Relaxed structures from a DFT study of these cases:
- interstitial S in NiSi (Pnma)
- S on Ni's site in NiSi (Pnma)
- S on Si's site in NiSi (Pnma)

They can include metastable forms and reference structures, such as a clean host or a free molecule. Learned potentials proposed many of the starting structures, and made any amorphous part.

A periodic cell (Ni96SSi96), relaxed in r2SCAN:
193
Lattice="-10.2237 10.0283 0 10.2237 10.0283 0 0 -10.0283 -11.1466" pbc="T T T"
Si 0.927 -5.864 -10.669
Si -4.192 -2.517 -10.688
Si 0.912 -2.506 -10.682
Si 6.005 -2.524 -10.657
Si -9.298 0.827 -10.66
Si -4.192 0.846 -10.688
Si 0.912 0.834 -10.682
Si 6.005 0.853 -10.657
Si -4.211 4.186 -10.692
Si 0.927 4.193 -10.669
Si 6.013 4.171 -10.692
Si 0.926 7.53 -10.66
Ni -2.595 -4.216 -10.139
Ni 2.505 -4.174 -10.088
Ni -7.696 -0.836 -10.085
Ni -2.581 -0.836 -10.114
Ni 2.512 -0.836 -10.095
Ni 7.62 -0.836 -10.093
Ni -7.7 2.491 -10.081
Ni -2.595 2.544 -10.139
Ni 2.505 2.503 -10.088
Ni 7.625 2.511 -10.084
Ni -2.599 5.846 -10.084
Ni 2.523 5.866 -10.081
Ni -0.026 -7.536 -9.393
Ni -0.03 -4.194 -9.427
Ni -5.131 -0.836 -9.411
Ni -0.052 -0.836 -9.42
Ni 5.068 -0.836 -9.415
Ni -5.165 2.518 -9.431
Ni -0.03 2.523 -9.427
Ni 5.055 2.512 -9.405
Ni -5.168 5.845 -9.405
Ni 5.059 5.839 -9.431
Ni -0.026 5.865 -9.393
Ni -0.043 9.193 -9.402
Si -1.637 -2.556 -8.882
Si -1.637 0.884 -8.882
Si -1.626 -5.863 -8.83
Si 3.458 -2.503 -8.82
Si -6.737 0.824 -8.81
Si 3.458 0.831 -8.82
Si 8.579 0.834 -8.819
Si -6.766 4.18 -8.829
Si -1.626 4.192 -8.83
Si 3.458 4.177 -8.829
Si -1.645 7.523 -8.819
Si 3.486 7.533 -8.81
Si -3.395 -0.836 -7.97
Si -3.482 2.586 -7.966
Si 6.741 5.771 -7.966
Si 1.633 -4.179 -7.894
Si 1.625 -0.836 -7.91
Si -8.563 2.485 -7.885
Si 1.633 2.508 -7.894
Si 6.751 2.498 -7.903
Si -3.473 5.859 -7.903
Si 1.661 5.872 -7.885
Si -3.476 9.193 -7.893
Si 1.646 9.193 -7.896
Ni 0.054 -5.881 -7.31
Ni 0.035 -2.518 -7.326
Ni -5.051 0.833 -7.311
Ni 0.035 0.847 -7.326
Ni 5.144 0.829 -7.309
Ni 5.135 4.142 -7.314
Ni -5.089 4.215 -7.314
Ni 0.054 4.209 -7.31
Ni -5.08 7.528 -7.309
Ni 0.043 7.528 -7.304
Ni 5.173 7.524 -7.311
Ni 0.043 10.857 -7.304
Ni -2.47 -2.688 -6.742
Ni -2.47 1.017 -6.742
Ni 2.568 -2.491 -6.628
Ni 2.568 0.819 -6.628
Ni -7.629 4.185 -6.631
Ni -2.515 4.206 -6.633
Ni 2.595 4.172 -6.631
Ni 7.709 4.151 -6.633
Ni -2.521 7.524 -6.627
Ni 2.622 7.542 -6.612
Ni 2.622 10.843 -6.612
Ni -2.521 10.861 -6.627
Si -1.045 -0.836 -6.169
Si -6.058 2.533 -6.064
Si 4.166 5.823 -6.064
Si -0.89 -4.215 -6.048
Si 4.188 -0.836 -6.032
Si -0.89 2.543 -6.048
Si 4.176 2.481 -6.036
Si -6.048 5.876 -6.036
Si -0.907 5.866 -6.032
Si -0.912 9.193 -6.032
Si 4.218 9.193 -5.993
Si -0.907 12.52 -6.032
Ni -3.63 -0.836 -5.715
Si 0.882 -2.497 -5.127
Si 0.882 0.826 -5.127
Si -4.218 1.165 -5.149
Si 6.019 4.132 -5.127
Si -4.204 4.225 -5.127
Si 0.922 4.192 -5.116
Si 6.006 7.192 -5.149
Si -4.203 7.526 -5.113
Si 0.922 7.526 -5.11
Si -4.203 10.86 -5.113
Si 0.922 10.859 -5.11
Si 0.922 14.193 -5.116
Ni 2.498 -0.836 -4.528
Ni 2.503 2.482 -4.521
Ni -2.57 2.588 -4.512
Ni 2.508 5.843 -4.515
Ni 7.653 5.769 -4.512
Ni -7.72 5.874 -4.521
Ni -2.59 5.867 -4.519
Ni -2.596 9.193 -4.519
Ni 2.516 9.193 -4.512
Ni -2.59 12.519 -4.519
Ni 2.508 12.542 -4.515
S -2.307 -0.836 -3.949
Ni -0.048 -0.836 -3.863
Ni -0.008 2.523 -3.85
Ni 5.068 2.496 -3.836
Ni -5.199 2.609 -3.799
Ni 5.025 5.748 -3.799
Ni -5.156 5.861 -3.836
Ni -0.033 5.856 -3.836
Ni -5.145 9.193 -3.84
Ni -0.029 9.193 -3.835
Ni 5.014 9.193 -3.773
Ni -0.033 12.529 -3.836
Ni -0.008 15.862 -3.85
Si 3.472 7.513 -3.254
Si 3.472 10.872 -3.254
Si 3.467 0.819 -3.249
Si 3.432 4.143 -3.243
Si -6.792 4.214 -3.243
Si -1.625 4.22 -3.225
Si -6.757 7.538 -3.249
Si -1.634 7.53 -3.248
Si -1.634 10.856 -3.248
Si -1.625 14.165 -3.225
Si -1.619 1.099 -3.102
Si 8.604 7.258 -3.102
Si 1.658 2.493 -2.313
Si -3.505 2.552 -2.303
Si 6.719 5.805 -2.303
Si -3.47 5.854 -2.321
Si 1.65 5.853 -2.318
Si -8.584 9.193 -2.332
Si -3.465 9.193 -2.319
Si 1.646 9.193 -2.319
Si -3.47 12.531 -2.321
Si 1.65 12.532 -2.318
Si 1.658 15.892 -2.313
Si 6.581 9.193 -1.993
Ni 0.062 0.84 -1.696
Ni 5.131 4.149 -1.73
Ni -5.093 4.208 -1.73
Ni 0.057 4.172 -1.726
Ni -5.07 7.525 -1.736
Ni 0.045 7.516 -1.733
Ni 5.136 7.462 -1.723
Ni -5.07 10.86 -1.736
Ni 0.045 10.869 -1.733
Ni 5.136 10.923 -1.723
Ni 0.057 14.214 -1.726
Ni 0.062 17.546 -1.696
Ni -2.512 7.517 -1.056
Ni 2.597 7.525 -1.051
Ni -2.512 10.868 -1.056
Ni 2.597 10.86 -1.051
Ni -2.512 4.183 -1.045
Ni 2.591 4.17 -1.048
Ni -7.627 7.539 -1.046
Ni 7.705 7.462 -0.994
Ni -7.627 10.846 -1.046
Ni 7.705 10.923 -0.994
Ni -2.512 14.203 -1.045
Ni 2.591 14.215 -1.048
Si -0.898 5.841 -0.473
Si -6.037 5.867 -0.465
Si -6.014 9.193 -0.457
Si -0.904 9.193 -0.479
Si 4.191 9.193 -0.469
Si 9.303 9.193 -0.453
Si -6.037 12.518 -0.465
Si -0.898 12.544 -0.473
Si -0.891 2.528 -0.418
Si 4.18 5.826 -0.448
Si 4.18 12.56 -0.448
Si -0.891 15.857 -0.418

A periodic cell (Ni95SSi96), relaxed in r2SCAN:
192
Lattice="-10.2237 10.0283 0 10.2237 10.0283 0 0 -10.0283 -11.1466" pbc="T T T"
Si 0.886 -5.849 -10.68
Si -4.2 -2.507 -10.675
Si 0.873 -2.507 -10.657
Si -9.307 0.83 -10.686
Si -4.2 0.843 -10.683
Si 0.886 0.835 -10.68
Si 6.056 0.853 -10.682
Si -4.168 4.161 -10.682
Si 0.917 4.184 -10.686
Si 6.024 4.171 -10.683
Si 0.917 7.521 -10.69
Si 6.19 -2.507 -10.416
Ni -2.605 -4.182 -10.087
Ni -7.701 -0.837 -10.091
Ni -2.605 -0.832 -10.087
Ni 7.655 -0.792 -10.098
Ni -7.714 2.517 -10.097
Ni -2.584 2.502 -10.098
Ni 2.51 2.497 -10.097
Ni 7.64 2.512 -10.098
Ni -2.569 5.806 -10.098
Ni 2.523 5.851 -10.091
Ni 2.465 -4.193 -10.045
Ni 2.465 -0.821 -10.045
Ni -0.038 -7.528 -9.416
Ni -0.059 -4.179 -9.399
Ni -5.151 -0.827 -9.413
Ni -0.059 -0.835 -9.399
Ni 5.071 -0.805 -9.377
Ni -5.154 2.521 -9.419
Ni -0.038 2.513 -9.416
Ni 5.07 2.493 -9.419
Ni -5.153 5.819 -9.377
Ni 5.073 5.841 -9.413
Ni -0.027 5.856 -9.413
Ni -0.027 9.187 -9.413
Si -1.641 -5.852 -8.826
Si -1.662 -2.507 -8.811
Si 3.451 -2.507 -8.814
Si -6.761 0.847 -8.836
Si -1.641 0.838 -8.826
Si 8.6 0.846 -8.811
Si 3.446 0.852 -8.783
Si -6.777 4.162 -8.783
Si -1.623 4.168 -8.811
Si 3.463 4.167 -8.836
Si -1.629 7.521 -8.83
Si 3.483 7.521 -8.821
Si 1.618 -4.18 -7.866
Si -3.478 -0.83 -7.885
Si 1.618 -0.835 -7.866
Si -8.589 2.51 -7.893
Si -3.462 2.521 -7.908
Si 1.635 2.504 -7.893
Si 6.761 2.493 -7.908
Si -3.451 5.845 -7.885
Si 6.745 5.844 -7.885
Si 1.654 5.855 -7.892
Si -3.451 9.198 -7.885
Si 1.654 9.188 -7.892
Ni 0.033 -5.857 -7.301
Ni 0.024 -2.507 -7.301
Ni 0.033 0.842 -7.301
Ni 5.153 0.829 -7.303
Ni -5.07 0.872 -7.347
Ni 5.154 4.142 -7.347
Ni -5.071 4.185 -7.303
Ni 0.052 4.187 -7.303
Ni -5.071 7.521 -7.317
Ni 0.051 7.521 -7.304
Ni 5.151 7.521 -7.289
Ni 0.052 10.856 -7.303
Ni -2.543 -2.507 -6.61
Ni 2.591 -2.507 -6.617
Ni 2.585 0.832 -6.608
Ni -2.502 0.852 -6.642
Ni -7.639 4.182 -6.608
Ni -2.506 4.181 -6.624
Ni 2.594 4.17 -6.637
Ni 7.722 4.162 -6.642
Ni -2.509 7.521 -6.629
Ni 2.619 7.521 -6.616
Ni -2.506 10.862 -6.624
Ni 2.594 10.873 -6.637
Si 4.212 5.808 -6.074
Si 4.212 9.234 -6.074
Si -0.922 -4.179 -6.04
Si -0.922 -0.835 -6.04
Si 4.197 -0.839 -6.035
Si -6.035 2.519 -6.043
Si -0.905 2.517 -6.037
Si 4.188 2.495 -6.043
Si -6.027 5.854 -6.035
Si -0.903 5.854 -6.033
Si -0.903 9.188 -6.033
Si -0.905 12.526 -6.037
Si -4.184 0.896 -5.169
Si 6.04 4.118 -5.169
Si 0.906 -2.507 -5.106
Si 0.9 0.826 -5.1
Si -4.196 4.183 -5.112
Si 0.922 4.178 -5.106
Si -4.193 7.521 -5.115
Si 0.934 7.521 -5.11
Si 5.99 7.521 -5.055
Si -4.196 10.86 -5.112
Si 0.922 10.864 -5.106
Si 0.9 14.216 -5.1
Ni -2.605 -0.833 -4.538
Ni 2.517 -0.838 -4.519
Ni -2.585 2.529 -4.525
Ni 2.512 2.494 -4.518
Ni 2.534 5.835 -4.527
Ni 7.619 5.847 -4.538
Ni -7.707 5.852 -4.519
Ni -2.592 5.853 -4.522
Ni -2.592 9.189 -4.522
Ni 2.534 9.208 -4.527
Ni -2.585 12.514 -4.525
Ni 2.512 12.548 -4.518
Ni 5.087 5.726 -3.921
Ni 5.087 9.317 -3.921
Ni -0.053 -0.846 -3.838
Ni -5.149 2.515 -3.843
Ni -0.043 2.508 -3.84
Ni 5.075 2.499 -3.843
Ni -5.148 5.855 -3.843
Ni -0.031 5.86 -3.843
Ni -5.148 9.188 -3.843
Ni -0.031 9.182 -3.843
Ni -0.043 12.534 -3.84
Ni -0.053 15.888 -3.838
Si 3.633 7.521 -3.419
Si -1.642 0.842 -3.26
Si 3.47 0.829 -3.251
Si -6.753 4.185 -3.251
Si -1.642 14.201 -3.26
Si -1.634 4.191 -3.249
Si 3.473 4.165 -3.247
Si -6.755 7.521 -3.249
Si -1.643 7.521 -3.247
Si 8.538 7.521 -3.235
Si -1.634 10.851 -3.249
Si 3.473 10.877 -3.247
Si 6.787 5.786 -2.364
Si 6.787 9.256 -2.364
Si -3.471 2.516 -2.33
Si 1.637 2.503 -2.329
Si -3.468 5.85 -2.324
Si 1.647 5.855 -2.344
Si -8.586 9.189 -2.325
Si -3.468 9.192 -2.324
Si 1.647 9.187 -2.344
Si -3.471 12.527 -2.33
Si 1.637 12.54 -2.329
Si 1.638 15.882 -2.325
Ni 0.047 0.837 -1.74
Ni -5.074 4.188 -1.735
Ni 0.04 4.192 -1.735
Ni 5.162 4.18 -1.731
Ni -5.071 7.521 -1.733
Ni 0.034 7.521 -1.731
Ni -5.074 10.854 -1.735
Ni 0.04 10.85 -1.735
Ni 5.162 10.862 -1.731
Ni 0.047 14.205 -1.74
Ni 0.035 17.55 -1.739
S 4.704 7.521 -1.32
Ni -2.52 4.175 -1.052
Ni 2.566 4.176 -1.059
Ni -7.627 7.521 -1.053
Ni -2.523 7.521 -1.051
Ni 7.701 7.521 -1.057
Ni -7.625 10.865 -1.054
Ni -2.52 10.868 -1.052
Ni 2.566 10.866 -1.059
Ni 7.732 10.898 -1.052
Ni -2.491 14.172 -1.052
Ni 2.599 14.205 -1.054
Ni 2.506 7.521 -1.047
Si -0.898 2.515 -0.469
Si -6.026 5.854 -0.463
Si -0.926 5.852 -0.459
Si -6.026 9.188 -0.463
Si -0.926 9.191 -0.459
Si 9.326 9.194 -0.471
Si -6.028 12.53 -0.469
Si -0.898 12.528 -0.469
Si 4.195 12.541 -0.469
Si -0.898 15.876 -0.471
Si 4.15 5.642 -0.314
Si 4.15 9.4 -0.314

A periodic cell (Ni96SSi95), relaxed in r2SCAN:
192
Lattice="-10.2237 10.0283 0 10.2237 10.0283 0 0 -10.0283 -11.1466" pbc="T T T"
Si 0.916 -5.849 -10.687
Si -4.199 -2.507 -10.685
Si 0.906 -2.507 -10.68
Si 6.024 -2.507 -10.677
Si -9.309 0.834 -10.683
Si -4.199 0.841 -10.688
Si 0.916 0.835 -10.687
Si 6.027 0.832 -10.678
Si -4.197 4.182 -10.678
Si 0.915 4.18 -10.683
Si 6.025 4.173 -10.688
Si 0.918 7.521 -10.673
Ni -2.595 -4.185 -10.107
Ni 2.514 -4.175 -10.09
Ni -7.704 -0.839 -10.086
Ni -2.595 -0.829 -10.107
Ni 2.514 -0.839 -10.09
Ni 7.63 -0.835 -10.088
Ni -7.708 2.509 -10.097
Ni -2.595 2.51 -10.094
Ni 2.515 2.505 -10.097
Ni 7.629 2.504 -10.094
Ni -2.593 5.849 -10.088
Ni 2.52 5.853 -10.086
Ni -0.043 -7.52 -9.418
Ni -0.04 -4.181 -9.414
Ni -5.156 -0.831 -9.418
Ni -0.04 -0.833 -9.414
Ni 5.072 -0.836 -9.407
Ni -5.15 2.51 -9.415
Ni -0.043 2.506 -9.418
Ni 5.074 2.505 -9.415
Ni -0.036 5.847 -9.407
Ni 5.068 5.845 -9.418
Ni -5.152 5.85 -9.407
Ni -0.036 9.195 -9.407
Si -1.643 -5.854 -8.826
Si -1.64 -2.507 -8.839
Si 3.469 -2.507 -8.819
Si -6.756 0.84 -8.826
Si -1.643 0.84 -8.826
Si 3.47 0.835 -8.824
Si 8.581 0.836 -8.821
Si -6.754 4.179 -8.824
Si -1.643 4.178 -8.821
Si 3.468 4.174 -8.826
Si -1.638 7.521 -8.821
Si 3.479 7.521 -8.815
Si 1.641 -4.179 -7.894
Si -3.459 -0.823 -7.936
Si 1.641 -0.835 -7.894
Si -8.589 2.518 -7.908
Si -3.472 2.505 -7.893
Si 1.635 2.496 -7.908
Si 6.752 2.509 -7.893
Si 1.643 5.843 -7.888
Si 6.765 5.837 -7.936
Si -3.468 5.85 -7.894
Si -3.468 9.192 -7.894
Si 1.643 9.2 -7.888
Ni 0.037 -5.849 -7.308
Ni 0.035 -2.507 -7.306
Ni -5.072 0.829 -7.308
Ni 0.037 0.835 -7.308
Ni 5.152 0.835 -7.307
Ni -5.071 4.179 -7.307
Ni 0.036 4.171 -7.304
Ni 5.151 4.185 -7.308
Ni -5.071 7.521 -7.305
Ni 0.045 7.521 -7.306
Ni 5.137 7.521 -7.281
Ni 0.036 10.872 -7.304
Ni -2.527 -2.507 -6.654
Ni 2.599 -2.507 -6.627
Ni -2.522 0.826 -6.625
Ni 2.597 0.841 -6.626
Ni 2.58 4.15 -6.629
Ni -7.627 4.173 -6.626
Ni -2.516 4.178 -6.625
Ni 7.701 4.188 -6.625
Ni -2.517 7.521 -6.626
Ni 2.602 7.521 -6.617
Ni -2.516 10.865 -6.625
Ni 2.58 10.893 -6.629
Si 4.138 5.807 -6.069
Si 4.138 9.235 -6.069
Si -0.906 -4.184 -6.033
Si -0.906 -0.83 -6.033
Si 4.197 -0.836 -6.038
Si -6.019 2.508 -6.034
Si -0.92 2.5 -6.036
Si 4.204 2.506 -6.034
Si -6.026 5.85 -6.038
Si -0.914 5.849 -6.038
Si -0.914 9.194 -6.038
Si -0.92 12.543 -6.036
S 6.09 7.521 -5.159
Si 0.916 -2.507 -5.116
Si -4.209 0.843 -5.101
Si 0.915 0.832 -5.109
Si -4.197 4.182 -5.11
Si 0.907 4.174 -5.106
Si 6.014 4.171 -5.101
Si -4.197 7.521 -5.109
Si 0.904 7.521 -5.111
Si -4.197 10.86 -5.11
Si 0.907 10.869 -5.106
Si 0.915 14.211 -5.109
Ni -2.604 -0.837 -4.508
Ni 2.52 -0.836 -4.52
Ni -2.597 2.507 -4.519
Ni 2.517 2.51 -4.517
Ni -7.704 5.85 -4.52
Ni -2.596 5.85 -4.52
Ni 2.515 5.858 -4.516
Ni 7.62 5.851 -4.508
Ni -2.596 9.193 -4.52
Ni 2.515 9.184 -4.516
Ni -2.597 12.536 -4.519
Ni 2.517 12.532 -4.517
Ni 5.066 5.883 -3.855
Ni 5.066 9.159 -3.855
Ni -0.039 -0.845 -3.838
Ni -5.155 2.519 -3.838
Ni -0.041 2.499 -3.84
Ni 5.069 2.495 -3.838
Ni -0.04 5.847 -3.839
Ni -5.149 5.852 -3.839
Ni -5.149 9.19 -3.839
Ni -0.04 9.195 -3.839
Ni -0.041 12.543 -3.84
Ni -0.039 15.888 -3.838
Si -1.648 0.829 -3.253
Si -1.643 4.176 -3.251
Si 3.493 4.193 -3.263
Si -1.64 7.521 -3.252
Si 3.493 10.849 -3.263
Si -1.643 10.867 -3.251
Si -1.648 14.214 -3.253
Si 3.468 0.834 -3.249
Si -6.756 4.18 -3.249
Si -6.754 7.521 -3.249
Si 3.441 7.521 -3.216
Si 8.593 7.521 -3.218
Si -3.473 2.506 -2.325
Si 1.643 2.507 -2.325
Si -3.468 5.849 -2.322
Si 1.636 5.846 -2.317
Si 6.745 5.856 -2.304
Si -8.578 9.194 -2.322
Si -3.468 9.193 -2.322
Si 1.636 9.197 -2.317
Si 6.745 9.187 -2.304
Si -3.473 12.537 -2.325
Si 1.643 12.536 -2.325
Si 1.645 15.877 -2.322
Ni 0.037 0.831 -1.736
Ni -5.074 4.18 -1.734
Ni 0.04 4.171 -1.736
Ni 5.151 4.179 -1.729
Ni -5.073 7.521 -1.731
Ni 0.037 7.521 -1.733
Ni 5.145 7.521 -1.724
Ni -5.074 10.862 -1.734
Ni 0.04 10.871 -1.736
Ni 5.151 10.863 -1.729
Ni 0.037 14.212 -1.736
Ni 0.048 17.55 -1.721
Ni -2.516 4.175 -1.056
Ni 2.599 4.18 -1.059
Ni -7.629 7.521 -1.051
Ni -2.517 7.521 -1.054
Ni -7.63 10.866 -1.052
Ni -2.516 10.868 -1.056
Ni 2.599 10.863 -1.059
Ni 7.704 10.86 -1.054
Ni -2.52 14.211 -1.054
Ni 2.594 14.204 -1.052
Ni 2.587 7.521 -1.042
Ni 7.713 7.521 -1.034
Si -0.915 2.502 -0.466
Si -6.03 5.849 -0.466
Si -0.911 5.846 -0.469
Si 4.197 5.849 -0.455
Si -6.03 9.194 -0.466
Si -0.911 9.197 -0.469
Si 4.197 9.193 -0.455
Si 9.313 9.194 -0.456
Si -6.026 12.535 -0.464
Si -0.915 12.54 -0.466
Si 4.198 12.535 -0.464
Si -0.91 15.877 -0.456
